Relaxed structures from a DFT study of the gas-phase ligand exchange Ir(acac)(CO)2 + Al(CH3)2Cl → IrCl(CO)2 + Al(acac)(CH3)2; acac: acetylacetonate

They can include metastable forms and fragments. Learned potentials proposed many of the starting structures.

An intermediate (1 Al, 9 C, 1 Cl, 13 H, 1 Ir and 4 O atoms, singlet), relaxed in ωB97X-D3(BJ):
29
pbc="F F F"
Ir -1.623 2.137 0.6
C -1.355 -0.745 2.698
H -1.092 -1.598 3.336
H -2.364 -0.907 2.288
H -1.379 0.171 3.307
C -0.382 -0.574 1.564
O -0.502 0.426 0.787
C 0.654 -1.504 1.38
H 0.723 -2.335 2.081
C 1.663 -1.385 0.412
C 2.803 -2.37 0.406
H 2.835 -2.868 -0.576
H 2.719 -3.122 1.2
H 3.747 -1.815 0.518
O 1.734 -0.481 -0.487
C -2.422 3.763 0.246
O -2.898 4.776 0.018
C -3.06 1.697 1.666
O -3.969 1.444 2.316
Al 0.671 0.491 -1.613
C -1.018 -0.417 -2.016
H -1.065 -0.735 -3.071
H -1.888 0.237 -1.833
H -1.159 -1.317 -1.392
C 1.905 1.016 -3.036
H 2.284 0.133 -3.58
H 2.784 1.557 -2.645
H 1.421 1.673 -3.779
Cl 0.233 2.654 -0.794

The reactants' complex (1 Al, 9 C, 1 Cl, 13 H, 1 Ir and 4 O atoms, singlet), relaxed in ωB97X-D3(BJ):
29
pbc="F F F"
Ir -0.774 1.947 -0.519
C -1.43 -2.256 -0.431
H -2.179 -2.046 -1.211
H -0.562 -2.719 -0.919
H -1.857 -2.949 0.305
C -1.035 -0.955 0.194
O -0.415 -0.112 -0.645
C -1.276 -0.666 1.504
H -1.677 -1.462 2.133
C -0.998 0.597 2.142
C -0.834 0.637 3.631
H 0.235 0.453 3.833
H -1.094 1.631 4.019
H -1.418 -0.147 4.132
O -0.891 1.685 1.531
C -0.791 2.143 -2.356
O -0.85 2.254 -3.491
C -1.074 3.756 -0.333
O -1.259 4.876 -0.202
Al 1.533 -0.305 -0.835
C 2 0.595 -2.506
H 3.022 0.286 -2.791
H 2.011 1.693 -2.429
H 1.342 0.317 -3.348
C 1.936 -2.213 -0.627
H 1.528 -2.661 0.295
H 3.035 -2.303 -0.553
H 1.629 -2.841 -1.482
Cl 2.144 0.764 0.957

The reactants' complex (1 Al, 9 C, 1 Cl, 13 H, 1 Ir and 4 O atoms, singlet), relaxed in ωB97X-D3(BJ):
29
pbc="F F F"
Ir -1.126 1.801 -0.381
C -0.493 -2.276 -1.389
H -0.977 -1.996 -2.338
H 0.581 -2.396 -1.586
H -0.914 -3.224 -1.032
C -0.715 -1.166 -0.411
O -0.138 -0.005 -0.76
C -1.428 -1.33 0.739
H -1.754 -2.338 0.995
C -1.741 -0.28 1.678
C -2.054 -0.644 3.097
H -1.089 -0.662 3.633
H -2.693 0.12 3.558
H -2.508 -1.641 3.176
O -1.78 0.936 1.382
C -0.626 2.515 -2.01
O -0.354 2.936 -3.037
C -2.003 3.37 0.027
O -2.551 4.336 0.297
Al 1.733 0.266 -0.222
C 2.615 -1.481 -0.333
H 2.115 -2.276 0.246
H 3.621 -1.364 0.11
H 2.77 -1.849 -1.363
C 2.397 1.742 -1.318
H 2.027 2.73 -1.003
H 2.176 1.62 -2.393
H 3.498 1.77 -1.226
Cl 1.41 0.787 1.864
